Relaxed structures: Pm-3m ScPt(110) on Pmmn CuTe(001)

8 cells of ScPt(110) on 10 of CuTe(001), with [2-2-1] along [110]; the film is strained by +4.3% and +0.1% in the plane and −1.8% along its normal. The learned potential PET-MAD placed the film on the substrate, for up to three pairs of terminations. DFT then relaxed up to 6 Å on each side of the interface, with the rest of the substrate held and the rest of the film rigid, and the same atoms of each slab alone.

The interface (40 Cu, 40 Pt, 40 Sc and 40 Te atoms), relaxed in r2SCAN+rVV10:
160
Lattice="6.3897 7.9688 0 -12.7795 3.9844 0 0 0 35.84" pbc="T T F"
Te -11.184 3.971 6.801
Te -7.989 3.971 6.801
Te -4.795 3.971 6.801
Te -1.6 3.971 6.801
Te 1.595 3.971 6.801
Te -7.989 7.956 6.801
Te -4.795 7.956 6.801
Te -1.6 7.956 6.801
Te 1.595 7.956 6.801
Te 4.79 7.956 6.801
Cu -4.791 1.978 8.464
Cu -1.596 1.978 8.464
Cu -11.18 5.963 8.464
Cu -7.986 5.963 8.464
Cu -4.791 5.963 8.464
Cu -1.596 5.963 8.464
Cu 1.599 5.963 8.464
Cu -7.986 9.947 8.464
Cu -4.791 9.947 8.464
Cu -1.596 9.947 8.464
Cu -9.579 3.976 8.983
Cu -6.384 3.976 8.983
Cu -3.189 3.976 8.983
Cu 0.006 3.976 8.983
Cu -9.579 7.96 8.983
Cu -6.384 7.96 8.983
Cu -3.189 7.96 8.983
Cu 0.006 7.96 8.983
Cu 3.2 7.96 8.983
Cu -6.384 11.945 8.983
Te -3.198 1.985 10.636
Te -0.003 1.985 10.636
Te -9.587 5.969 10.636
Te -6.392 5.969 10.636
Te -3.198 5.969 10.636
Te -0.003 5.969 10.636
Te 3.192 5.969 10.636
Te -6.392 9.953 10.636
Te -3.198 9.953 10.636
Te -0.003 9.953 10.636
Te -1.714 7.949 13.571
Te 1.597 7.948 13.575
Te 4.92 7.936 13.59
Te -1.591 3.964 13.659
Te 1.564 3.722 13.909
Te -4.773 4.208 13.902
Te -8.063 4.199 13.979
Te -7.937 7.728 13.99
Te -11.111 3.94 14.289
Te -4.857 7.983 14.278
Cu -4.985 1.982 15.098
Cu 1.799 5.949 15.099
Cu 4.488 5.956 15.104
Cu -1.271 9.945 15.05
Cu -1.453 1.963 15.238
Cu -1.75 5.963 15.241
Cu -0.104 7.864 15.632
Cu 3.29 8.034 15.635
Cu 1.225 1.98 15.827
Cu -4.426 5.954 15.811
Cu -3.01 3.894 15.893
Cu -0.199 4.025 15.909
Cu -7.991 5.96 15.931
Cu -2.833 8.049 15.935
Cu -4.759 9.944 15.908
Cu -6.353 4.094 16.021
Cu -9.637 7.818 16.036
Cu 6.038 7.863 15.957
Cu -6.824 8.276 16.316
Cu -9.055 3.61 16.364
Te -3.467 1.862 17.36
Te 3.203 5.99 17.427
Te 0.262 6.066 17.357
Te -0.027 9.909 17.412
Te -9.83 5.595 17.883
Te -6.146 6.287 17.88
Te -0.424 2.401 18.048
Te -2.774 5.511 18.027
Te -3.142 9.478 18.024
Te -6.435 10.366 18.001
Sc -8.766 3.679 19.922
Sc -11.99 4.623 19.948
Sc -7.189 8.192 19.917
Sc -3.979 7.235 19.952
Sc -2.42 1.623 20.071
Sc -5.538 2.641 20.074
Sc 2.358 5.238 20.077
Sc -0.773 6.249 20.069
Pt -6.538 5.162 20.308
Pt -9.413 6.708 20.309
Pt 0.12 3.673 20.369
Pt -3.293 4.224 20.364
Pt 4.767 6.913 20.401
Pt 1.598 7.92 20.414
Pt -1.555 8.938 20.403
Pt -4.787 9.919 20.391
Pt -10.375 4.175 22.225
Pt -5.584 7.681 22.222
Pt -0.727 1.205 22.295
Pt -7.211 3.203 22.344
Pt -2.457 6.669 22.298
Pt -8.745 8.65 22.346
Pt -3.938 2.26 22.409
Sc 1.635 2.901 22.386
Sc -1.596 3.929 22.404
Sc -4.82 4.955 22.386
Pt 0.758 5.606 22.421
Sc -7.98 5.921 22.406
Sc 3.179 7.421 22.436
Sc 0.019 8.405 22.438
Sc -3.179 9.409 22.419
Sc -6.4 10.402 22.42
Sc -2.398 1.668 24.621
Sc -5.593 2.664 24.621
Pt -0.002 3.411 24.621
Sc -8.788 3.66 24.621
Pt -3.197 4.407 24.621
Sc -11.982 4.656 24.621
Sc 2.394 5.154 24.621
Pt -6.391 5.403 24.621
Sc -0.8 6.15 24.621
Pt -9.586 6.399 24.621
Pt 4.791 6.897 24.621
Sc -3.995 7.146 24.621
Pt 1.596 7.894 24.621
Sc -7.19 8.143 24.621
Pt -1.599 8.89 24.621
Pt -4.794 9.886 24.621
Pt -0.813 1.156 26.906
Pt -4.007 2.152 26.906
Sc 1.596 2.903 26.873
Pt -7.202 3.148 26.906
Sc -1.599 3.899 26.873
Pt -10.397 4.145 26.906
Sc -4.794 4.895 26.873
Pt 0.785 5.639 26.906
Sc -7.989 5.891 26.873
Pt -2.41 6.635 26.906
Sc 3.193 7.386 26.873
Pt -5.605 7.631 26.906
Sc -0.001 8.382 26.873
Pt -8.8 8.627 26.906
Sc -3.196 9.378 26.873
Sc -6.391 10.374 26.873
Pt -0.005 3.394 28.922
Pt -3.2 4.39 28.922
Pt -6.394 5.387 28.922
Pt -9.589 6.383 28.922
Pt 4.787 6.881 28.922
Pt 1.593 7.877 28.922
Pt -1.602 8.873 28.922
Pt -4.797 9.869 28.922
Sc -2.4 1.657 29.137
Sc -5.594 2.653 29.137
Sc -8.789 3.649 29.137
Sc -11.984 4.645 29.137
Sc 2.393 5.143 29.137
Sc -0.802 6.139 29.137
Sc -3.997 7.135 29.137
Sc -7.192 8.132 29.137

The strained slab of Pm-3m ScPt(110) alone (40 Pt and 40 Sc atoms), relaxed in r2SCAN+rVV10:
80
Lattice="6.3897 7.9688 0 -12.7795 3.9844 0 0 0 22.4" pbc="T T F"
Sc -2.384 1.667 6.717
Sc -5.579 2.664 6.717
Sc -8.774 3.659 6.717
Sc -11.969 4.656 6.717
Sc 2.408 5.154 6.716
Sc -0.787 6.149 6.717
Sc -3.981 7.146 6.717
Sc -7.177 8.142 6.718
Pt 0.01 3.407 6.926
Pt -3.185 4.406 6.926
Pt -6.38 5.399 6.926
Pt -9.574 6.399 6.926
Pt 4.801 6.895 6.927
Pt 1.606 7.89 6.926
Pt -1.586 8.889 6.927
Pt -4.782 9.883 6.926
Pt -0.786 1.173 8.946
Pt -3.982 2.171 8.943
Pt -7.176 3.167 8.946
Pt -10.37 4.162 8.943
Pt 0.81 5.653 8.943
Pt -2.384 6.655 8.945
Pt -5.579 7.647 8.944
Pt -8.774 8.647 8.945
Sc 1.609 2.917 8.982
Sc -1.586 3.913 8.981
Sc -4.78 4.909 8.982
Sc -7.976 5.906 8.982
Sc 3.206 7.4 8.982
Sc 0.012 8.396 8.982
Sc -3.183 9.392 8.982
Sc -6.378 10.388 8.981
Sc -2.383 1.673 11.204
Sc -5.578 2.669 11.204
Pt 0.013 3.416 11.204
Sc -8.773 3.665 11.204
Pt -3.182 4.412 11.204
Sc -11.968 4.661 11.204
Sc 2.409 5.159 11.204
Pt -6.377 5.408 11.204
Sc -0.786 6.155 11.204
Pt -9.571 6.404 11.204
Pt 4.805 6.902 11.204
Sc -3.98 7.151 11.204
Pt 1.611 7.899 11.204
Sc -7.175 8.148 11.204
Pt -1.584 8.895 11.204
Pt -4.779 9.891 11.204
Pt -0.798 1.161 13.489
Pt -3.993 2.158 13.489
Sc 1.611 2.908 13.456
Pt -7.188 3.154 13.489
Sc -1.584 3.904 13.456
Pt -10.382 4.15 13.489
Sc -4.779 4.9 13.456
Pt 0.8 5.644 13.489
Sc -7.974 5.897 13.456
Pt -2.395 6.64 13.489
Sc 3.208 7.391 13.456
Pt -5.59 7.636 13.489
Sc 0.013 8.387 13.456
Pt -8.785 8.632 13.489
Sc -3.182 9.383 13.456
Sc -6.376 10.379 13.456
Pt 0.01 3.399 15.505
Pt -3.185 4.396 15.505
Pt -6.38 5.392 15.505
Pt -9.575 6.388 15.505
Pt 4.802 6.886 15.505
Pt 1.607 7.882 15.505
Pt -1.587 8.878 15.505
Pt -4.782 9.874 15.505
Sc -2.385 1.662 15.719
Sc -5.58 2.658 15.719
Sc -8.775 3.654 15.719
Sc -11.969 4.65 15.719
Sc 2.407 5.148 15.719
Sc -0.787 6.144 15.719
Sc -3.982 7.141 15.719
Sc -7.177 8.137 15.719
